Relaxed structures from a DFT study of the Ge vacancy at the 30° Shockley partial in Ge (Fd-3m)

They can include metastable forms and reference structures, such as a clean host or a free molecule. Learned potentials proposed many of the starting structures, and made any amorphous part.

The defect in the dipole's cell (Ge575, charge -2), relaxed in r2SCAN:
575
Lattice="21.4749 -19.7064 0.976 20.3655 19.7064 -0.8394 0 0 16.0607" pbc="T T T"
Ge 12.508 9.43 -0.338
Ge 28.779 10.235 -0.28
Ge 17.227 6.149 -0.161
Ge 26.507 6.952 -0.176
Ge 19.524 9.42 -0.152
Ge 26.476 9.402 -0.191
Ge 14.839 10.271 -0.237
Ge 14.848 12.756 -0.238
Ge 17.197 13.541 -0.15
Ge 17.286 3.689 -0.086
Ge 24.261 3.677 -0.059
Ge 24.199 6.132 -0.122
Ge 19.551 6.96 -0.128
Ge 21.847 10.232 -0.144
Ge 21.848 12.692 -0.123
Ge 24.166 13.508 -0.146
Ge 17.243 16.007 -0.09
Ge 24.2 15.966 -0.085
Ge 21.956 2.859 -0.037
Ge 19.591 16.817 -0.048
Ge 19.76 -0.413 0.098
Ge 15.205 0.405 0.08
Ge 22.063 0.403 0.081
Ge 19.894 -2.87 0.2
Ge 12.939 -0.431 0.156
Ge 12.97 -2.903 0.287
Ge 26.885 -2.869 0.28
Ge 29.321 -6.953 0.434
Ge 10.747 -6.307 0.458
Ge 31.652 -6.089 0.541
Ge 10.74 -3.9 0.457
Ge 31.639 -3.601 0.458
Ge 8.411 -7.037 0.583
Ge 6.139 -2.903 0.698
Ge 34 -2.802 0.837
Ge 6.202 -0.416 0.871
Ge 3.946 0.425 0.961
Ge 41.221 -0.413 1.056
Ge 38.91 0.427 1.078
Ge 34.18 -0.337 1.229
Ge 4.231 2.883 1.192
Ge 6.6 3.684 1.278
Ge 6.646 6.152 1.367
Ge 34.535 3.768 1.47
Ge 34.569 6.204 1.527
Ge 8.995 6.939 1.583
Ge 11.343 10.27 1.646
Ge 32.223 3.008 1.72
Ge 13.713 6.14 1.749
Ge 29.964 7 1.682
Ge 29.944 9.438 1.705
Ge 9.6 -0.656 1.793
Ge 11.437 2.81 1.755
Ge 13.758 3.673 1.837
Ge 27.674 6.143 1.825
Ge 16.039 6.972 1.823
Ge 16.02 9.442 1.788
Ge 18.353 10.248 1.846
Ge 25.318 10.22 1.826
Ge 25.312 12.671 1.844
Ge 18.468 2.866 1.949
Ge 27.727 3.688 1.878
Ge 20.72 6.137 1.892
Ge 23.036 6.95 1.885
Ge 23.005 9.406 1.863
Ge 18.359 12.713 1.863
Ge 20.691 13.522 1.889
Ge 23.064 16.805 1.943
Ge 25.431 2.861 1.956
Ge 20.783 3.679 1.959
Ge 20.737 15.983 1.952
Ge 16.297 -0.418 2.142
Ge 23.25 -0.416 2.096
Ge 30.041 -0.391 2.058
Ge 11.75 0.382 2.135
Ge 18.6 0.41 2.106
Ge 25.545 0.404 2.066
Ge 18.738 -16.816 2.163
Ge 21.068 -15.992 2.152
Ge 21.128 -13.531 2.235
Ge 21.069 -3.689 2.22
Ge 16.424 -2.875 2.23
Ge 23.381 -2.872 2.23
Ge 16.513 -12.692 2.292
Ge 23.456 -12.712 2.258
Ge 16.519 -10.242 2.326
Ge 23.476 -10.25 2.294
Ge 18.83 -9.421 2.289
Ge 25.805 -9.434 2.346
Ge 18.81 -6.966 2.281
Ge 25.795 -6.97 2.33
Ge 14.171 -6.166 2.345
Ge 21.122 -6.147 2.273
Ge 14.131 -3.712 2.293
Ge 28.085 -3.679 2.333
Ge 28.123 -6.145 2.414
Ge 9.58 -3.014 2.431
Ge 30.405 -2.815 2.41
Ge 32.196 0.648 2.357
Ge 30.49 -10.282 2.515
Ge 11.895 -9.466 2.452
Ge 11.881 -7.027 2.478
Ge 32.833 -6.952 2.573
Ge 7.257 -6.229 2.612
Ge 7.275 -3.788 2.652
Ge 35.178 -6.147 2.757
Ge 35.217 -3.678 2.817
Ge 7.575 0.37 2.797
Ge 37.587 -2.886 2.917
Ge 2.808 -0.426 2.947
Ge 0.516 0.419 2.987
Ge 37.859 -0.424 3.111
Ge 35.603 0.423 3.153
Ge 7.801 2.819 3.267
Ge 35.686 2.898 3.415
Ge 10.176 6.078 3.626
Ge 33.425 7.011 3.56
Ge 10.172 3.581 3.687
Ge 31.105 3.878 3.72
Ge 31.09 6.284 3.709
Ge 12.511 6.939 3.73
Ge 12.512 9.423 3.681
Ge 28.794 10.225 3.747
Ge 26.517 6.958 3.843
Ge 26.482 9.409 3.826
Ge 14.848 10.246 3.79
Ge 14.866 12.717 3.801
Ge 14.955 2.857 3.891
Ge 28.875 2.885 3.896
Ge 17.278 3.686 3.932
Ge 24.209 6.134 3.895
Ge 17.218 6.15 3.854
Ge 19.545 6.96 3.887
Ge 19.521 9.422 3.86
Ge 21.845 10.235 3.87
Ge 21.85 12.696 3.889
Ge 17.206 13.525 3.88
Ge 24.173 13.511 3.867
Ge 17.259 15.987 3.948
Ge 24.215 15.971 3.924
Ge 21.964 2.862 3.982
Ge 24.271 3.677 3.962
Ge 19.598 16.809 3.979
Ge 22.209 -16.818 4.15
Ge 19.803 -0.41 4.112
Ge 26.647 -0.412 4.127
Ge 15.082 0.403 4.13
Ge 22.103 0.407 4.103
Ge 28.914 0.414 4.068
Ge 17.624 -15.976 4.202
Ge 24.552 -15.991 4.182
Ge 17.597 -3.694 4.239
Ge 19.899 -2.867 4.217
Ge 12.772 -0.455 4.235
Ge 17.664 -13.52 4.279
Ge 24.615 -13.529 4.267
Ge 19.98 -12.702 4.254
Ge 26.955 -12.717 4.339
Ge 19.99 -10.243 4.292
Ge 15.364 -9.424 4.345
Ge 22.31 -9.426 4.299
Ge 15.344 -6.973 4.341
Ge 22.292 -6.967 4.29
Ge 24.614 -6.153 4.321
Ge 17.649 -6.148 4.29
Ge 24.565 -3.694 4.261
Ge 12.971 -2.904 4.31
Ge 26.881 -2.863 4.305
Ge 13.064 -10.266 4.431
Ge 26.983 -10.246 4.368
Ge 29.331 -6.947 4.446
Ge 29.323 -9.432 4.492
Ge 10.698 -6.177 4.484
Ge 31.669 -6.09 4.542
Ge 10.682 -3.713 4.49
Ge 31.676 -3.596 4.48
Ge 8.406 -7.032 4.607
Ge 6.178 -2.934 4.704
Ge 34.073 -2.852 4.834
Ge 6.388 -0.465 4.814
Ge 4.082 0.404 4.92
Ge 32.308 0.634 4.921
Ge 41.226 -0.423 5.129
Ge 34.459 -0.416 5.152
Ge 38.946 0.421 5.179
Ge 4.25 2.873 5.194
Ge 6.612 3.675 5.271
Ge 6.655 6.147 5.371
Ge 34.587 3.777 5.459
Ge 34.589 6.213 5.539
Ge 32.298 2.978 5.626
Ge 9 6.938 5.591
Ge 11.342 10.275 5.659
Ge 11.406 2.791 5.785
Ge 13.701 6.126 5.771
Ge 16.033 6.959 5.847
Ge 29.97 6.992 5.771
Ge 16.021 9.427 5.816
Ge 29.948 9.433 5.754
Ge 25.316 10.218 5.844
Ge 13.74 3.653 5.859
Ge 27.732 3.69 5.913
Ge 20.721 6.141 5.905
Ge 27.673 6.144 5.853
Ge 23.037 6.951 5.9
Ge 23.002 9.406 5.877
Ge 18.355 10.237 5.866
Ge 18.369 12.699 5.886
Ge 25.304 12.669 5.866
Ge 20.698 13.518 5.907
Ge 30.288 -0.356 5.995
Ge 18.471 2.869 5.962
Ge 25.435 2.861 5.985
Ge 20.786 3.683 5.975
Ge 20.748 15.978 5.971
Ge 23.077 16.805 5.955
Ge 16.332 -0.418 6.111
Ge 23.253 -0.414 6.148
Ge 18.624 0.414 6.095
Ge 25.554 0.406 6.147
Ge 18.752 -16.812 6.19
Ge 21.076 -15.983 6.176
Ge 21.072 -3.687 6.238
Ge 16.428 -2.875 6.238
Ge 21.131 -13.523 6.255
Ge 16.528 -12.683 6.305
Ge 23.457 -12.702 6.276
Ge 16.524 -10.234 6.343
Ge 23.48 -10.239 6.311
Ge 18.835 -9.417 6.306
Ge 18.812 -6.962 6.3
Ge 25.808 -6.957 6.344
Ge 21.124 -6.144 6.291
Ge 14.136 -3.714 6.315
Ge 28.109 -3.658 6.348
Ge 23.385 -2.871 6.25
Ge 11.574 0.355 6.258
Ge 11.896 -9.467 6.445
Ge 25.811 -9.424 6.363
Ge 11.884 -7.03 6.443
Ge 14.177 -6.169 6.354
Ge 28.14 -6.13 6.424
Ge 30.445 -2.799 6.419
Ge 30.491 -10.281 6.528
Ge 32.83 -6.943 6.595
Ge 7.247 -6.234 6.639
Ge 9.545 -3.002 6.58
Ge 7.25 -3.794 6.703
Ge 35.18 -6.161 6.779
Ge 35.229 -3.697 6.85
Ge 37.586 -2.883 6.942
Ge 2.891 -0.426 6.918
Ge 7.383 0.409 6.919
Ge 0.607 0.418 6.977
Ge 37.775 -0.412 7.174
Ge 35.496 0.465 7.216
Ge 9.523 -0.648 7.253
Ge 7.76 2.842 7.3
Ge 35.668 2.925 7.448
Ge 10.165 6.084 7.645
Ge 33.438 7.006 7.579
Ge 10.152 3.589 7.708
Ge 31.161 6.119 7.731
Ge 12.503 6.942 7.745
Ge 12.507 9.428 7.697
Ge 31.21 3.644 7.762
Ge 26.477 9.401 7.843
Ge 28.782 10.229 7.771
Ge 14.845 10.25 7.812
Ge 14.862 12.725 7.831
Ge 14.969 2.855 7.903
Ge 28.904 2.88 7.923
Ge 17.283 3.691 7.947
Ge 24.202 6.132 7.914
Ge 17.225 6.151 7.873
Ge 19.549 6.962 7.905
Ge 26.511 6.95 7.866
Ge 19.523 9.422 7.882
Ge 21.845 10.234 7.889
Ge 21.846 12.693 7.911
Ge 17.208 13.524 7.893
Ge 24.164 13.51 7.887
Ge 24.197 15.968 7.949
Ge 21.961 2.86 7.999
Ge 24.269 3.676 7.985
Ge 17.261 15.985 7.969
Ge 19.606 16.811 7.995
Ge 19.77 -0.411 8.138
Ge 26.835 -0.404 8.131
Ge 15.199 0.405 8.112
Ge 22.078 0.405 8.135
Ge 29.169 0.44 8.08
Ge 22.233 -16.816 8.161
Ge 17.622 -15.978 8.224
Ge 24.571 -15.99 8.187
Ge 19.896 -2.867 8.233
Ge 12.934 -0.431 8.187
Ge 17.663 -13.52 8.3
Ge 24.625 -13.528 8.276
Ge 19.98 -12.7 8.274
Ge 26.965 -12.722 8.349
Ge 19.995 -10.241 8.309
Ge 22.315 -9.421 8.316
Ge 22.303 -6.96 8.304
Ge 17.64 -6.147 8.307
Ge 24.626 -6.143 8.336
Ge 17.591 -3.69 8.255
Ge 24.582 -3.681 8.275
Ge 12.968 -2.903 8.318
Ge 26.908 -2.862 8.325
Ge 13.05 -10.253 8.447
Ge 26.988 -10.248 8.382
Ge 15.36 -9.429 8.364
Ge 15.334 -6.978 8.359
Ge 29.324 -9.428 8.506
Ge 29.33 -6.942 8.465
Ge 10.744 -6.306 8.49
Ge 10.737 -3.898 8.488
Ge 31.672 -3.573 8.515
Ge 8.411 -7.041 8.622
Ge 31.663 -6.074 8.563
Ge 6.136 -2.9 8.73
Ge 34.067 -2.835 8.843
Ge 6.194 -0.413 8.903
Ge 3.936 0.426 8.995
Ge 41.292 -0.423 9.113
Ge 34.381 -0.397 9.212
Ge 39.011 0.421 9.162
Ge 4.227 2.884 9.224
Ge 6.598 3.685 9.307
Ge 6.645 6.153 9.398
Ge 34.581 3.761 9.518
Ge 34.588 6.2 9.564
Ge 8.994 6.941 9.611
Ge 29.956 9.405 9.747
Ge 11.34 10.28 9.674
Ge 9.594 -0.654 9.821
Ge 11.435 2.81 9.785
Ge 32.32 2.901 9.833
Ge 13.711 6.14 9.781
Ge 29.994 6.952 9.753
Ge 16.021 9.436 9.835
Ge 13.756 3.673 9.867
Ge 27.754 3.682 9.946
Ge 20.719 6.138 9.923
Ge 27.687 6.135 9.861
Ge 16.038 6.968 9.862
Ge 23.034 6.951 9.917
Ge 23.004 9.407 9.894
Ge 18.353 10.245 9.884
Ge 25.318 10.22 9.858
Ge 18.362 12.708 9.909
Ge 25.311 12.671 9.875
Ge 20.692 13.52 9.927
Ge 18.467 2.866 9.979
Ge 25.456 2.856 9.994
Ge 20.782 3.68 9.99
Ge 20.74 15.979 9.996
Ge 23.066 16.805 9.981
Ge 23.313 -0.409 10.133
Ge 18.594 0.41 10.135
Ge 25.636 0.403 10.134
Ge 18.766 -16.812 10.204
Ge 21.087 -15.986 10.185
Ge 21.082 -3.683 10.249
Ge 16.292 -0.419 10.171
Ge 30.222 -0.363 10.227
Ge 11.745 0.382 10.166
Ge 21.138 -13.526 10.268
Ge 16.526 -12.688 10.328
Ge 23.463 -12.707 10.288
Ge 23.481 -10.244 10.325
Ge 18.836 -9.416 10.32
Ge 18.817 -6.961 10.31
Ge 21.13 -6.141 10.303
Ge 14.129 -3.713 10.323
Ge 16.423 -2.876 10.26
Ge 23.397 -2.866 10.264
Ge 16.526 -10.238 10.358
Ge 25.809 -9.429 10.377
Ge 25.802 -6.964 10.361
Ge 14.171 -6.168 10.377
Ge 28.129 -6.14 10.446
Ge 28.103 -3.673 10.372
Ge 30.488 -10.278 10.546
Ge 11.895 -9.467 10.487
Ge 11.879 -7.027 10.509
Ge 9.578 -3.011 10.462
Ge 30.424 -2.817 10.474
Ge 32.489 0.513 10.477
Ge 32.823 -6.936 10.614
Ge 7.254 -6.225 10.644
Ge 7.273 -3.785 10.683
Ge 35.166 -6.13 10.802
Ge 7.57 0.373 10.828
Ge 35.184 -3.651 10.885
Ge 37.577 -2.886 10.955
Ge 2.819 -0.427 10.998
Ge 0.532 0.416 11.051
Ge 37.911 -0.436 11.172
Ge 35.669 0.422 11.193
Ge 7.798 2.822 11.298
Ge 35.716 2.903 11.47
Ge 33.432 7.001 11.596
Ge 10.171 3.583 11.717
Ge 10.174 6.081 11.656
Ge 12.507 9.43 11.711
Ge 31.134 6.17 11.763
Ge 12.509 6.943 11.759
Ge 28.796 10.22 11.771
Ge 14.84 10.261 11.828
Ge 14.849 12.74 11.844
Ge 14.954 2.856 11.92
Ge 28.927 2.87 11.949
Ge 31.213 3.736 11.869
Ge 17.218 6.145 11.888
Ge 24.211 6.132 11.922
Ge 19.544 6.958 11.919
Ge 26.52 6.954 11.873
Ge 19.522 9.419 11.894
Ge 26.483 9.405 11.854
Ge 21.845 10.234 11.902
Ge 21.853 12.694 11.923
Ge 17.196 13.533 11.916
Ge 24.175 13.51 11.898
Ge 21.968 2.861 12.008
Ge 17.276 3.683 11.963
Ge 24.275 3.675 11.99
Ge 17.239 15.996 11.991
Ge 24.219 15.97 11.958
Ge 19.585 16.81 12.016
Ge 19.808 -0.411 12.13
Ge 22.11 0.406 12.117
Ge 22.212 -16.818 12.189
Ge 17.64 -15.966 12.235
Ge 24.553 -15.991 12.217
Ge 19.903 -2.868 12.244
Ge 26.801 -0.392 12.192
Ge 15.077 0.402 12.158
Ge 17.677 -13.514 12.316
Ge 24.613 -13.53 12.301
Ge 19.988 -12.695 12.286
Ge 19.997 -10.237 12.323
Ge 22.315 -9.42 12.33
Ge 22.301 -6.96 12.32
Ge 17.65 -6.149 12.319
Ge 17.599 -3.695 12.267
Ge 24.588 -3.681 12.291
Ge 12.971 -2.905 12.34
Ge 12.769 -0.456 12.264
Ge 29.113 0.427 12.269
Ge 26.953 -12.719 12.37
Ge 26.978 -10.251 12.4
Ge 15.364 -9.427 12.377
Ge 15.345 -6.976 12.37
Ge 24.623 -6.144 12.355
Ge 26.908 -2.854 12.353
Ge 13.065 -10.275 12.458
Ge 29.315 -9.436 12.523
Ge 29.316 -6.956 12.485
Ge 10.698 -6.177 12.514
Ge 10.682 -3.714 12.519
Ge 8.408 -7.036 12.632
Ge 31.64 -6.089 12.583
Ge 31.618 -3.604 12.564
Ge 6.18 -2.93 12.736
Ge 33.935 -2.688 12.806
Ge 33.891 -0.116 12.814
Ge 6.394 -0.462 12.85
Ge 4.09 0.405 12.962
Ge 41.21 -0.425 13.187
Ge 38.924 0.424 13.245
Ge 4.25 2.875 13.228
Ge 6.613 3.677 13.304
Ge 6.654 6.148 13.402
Ge 34.471 3.752 13.473
Ge 34.59 6.186 13.564
Ge 9 6.941 13.622
Ge 32.326 2.513 13.713
Ge 11.34 10.282 13.689
Ge 11.406 2.792 13.815
Ge 13.701 6.128 13.8
Ge 29.975 6.98 13.777
Ge 16.019 9.429 13.843
Ge 29.95 9.422 13.769
Ge 13.74 3.655 13.888
Ge 27.739 3.684 13.943
Ge 20.722 6.138 13.933
Ge 27.676 6.137 13.878
Ge 23.037 6.949 13.925
Ge 16.032 6.96 13.876
Ge 23.004 9.404 13.905
Ge 18.353 10.239 13.896
Ge 25.317 10.217 13.87
Ge 18.366 12.703 13.915
Ge 25.306 12.667 13.895
Ge 20.697 13.518 13.937
Ge 18.472 2.866 13.989
Ge 25.441 2.86 14.008
Ge 20.785 3.68 14
Ge 20.746 15.979 14
Ge 23.077 16.804 13.985
Ge 16.331 -0.42 14.136
Ge 18.623 0.41 14.114
Ge 25.55 0.403 14.143
Ge 18.744 -16.811 14.228
Ge 21.069 -15.986 14.213
Ge 23.253 -0.416 14.155
Ge 30.675 -0.196 14.197
Ge 21.126 -13.527 14.289
Ge 16.52 -12.687 14.335
Ge 23.451 -12.707 14.308
Ge 23.475 -10.247 14.342
Ge 18.835 -9.416 14.336
Ge 18.814 -6.962 14.33
Ge 21.126 -6.144 14.32
Ge 14.136 -3.716 14.343
Ge 21.075 -3.687 14.265
Ge 16.428 -2.877 14.266
Ge 23.387 -2.871 14.276
Ge 11.578 0.356 14.289
Ge 16.526 -10.238 14.373
Ge 25.802 -9.433 14.395
Ge 25.801 -6.969 14.378
Ge 14.177 -6.171 14.383
Ge 28.125 -3.669 14.388
Ge 11.896 -9.472 14.471
Ge 11.885 -7.035 14.471
Ge 28.125 -6.136 14.463
Ge 30.408 -2.701 14.491
Ge 30.489 -10.278 14.559
Ge 32.815 -6.937 14.622
Ge 9.548 -3.002 14.611
Ge 7.248 -6.232 14.663
Ge 7.253 -3.794 14.731
Ge 35.138 -6.073 14.787
Ge 35.148 -3.566 14.838
Ge 37.53 -2.845 14.959
Ge 2.889 -0.427 14.955
Ge 0.603 0.417 15.017
Ge 7.392 0.409 14.952
Ge 37.556 -0.365 15.148
Ge 35.163 0.501 15.131
Ge 9.53 -0.649 15.286
Ge 7.764 2.844 15.332
Ge 35.602 2.927 15.458
Ge 33.422 6.997 15.593
Ge 10.155 3.591 15.739
Ge 31.194 3.656 15.667
Ge 10.166 6.086 15.675
Ge 31.137 6.12 15.745
Ge 12.505 6.945 15.775
Ge 14.97 2.855 15.932
Ge 28.9 2.852 15.946
Ge 29.054 0.386 15.99
Ge 26.751 -0.412 16.15
Ge 22.229 -16.818 16.194
Ge 24.567 -15.992 16.221
Ge 17.576 -15.991 16.251
Ge 17.648 -13.532 16.326
Ge 24.621 -13.53 16.308
Ge 19.966 -12.708 16.304
Ge 19.987 -10.248 16.339
Ge 22.307 -9.429 16.346
Ge 22.294 -6.969 16.336
Ge 17.639 -6.149 16.336
Ge 17.59 -3.692 16.284
Ge 24.569 -3.693 16.307
Ge 26.962 -12.726 16.381
Ge 26.983 -10.254 16.412
Ge 15.356 -9.432 16.391
Ge 15.333 -6.981 16.389
Ge 24.614 -6.153 16.366
Ge 13.048 -10.261 16.474
Ge 29.319 -9.435 16.54
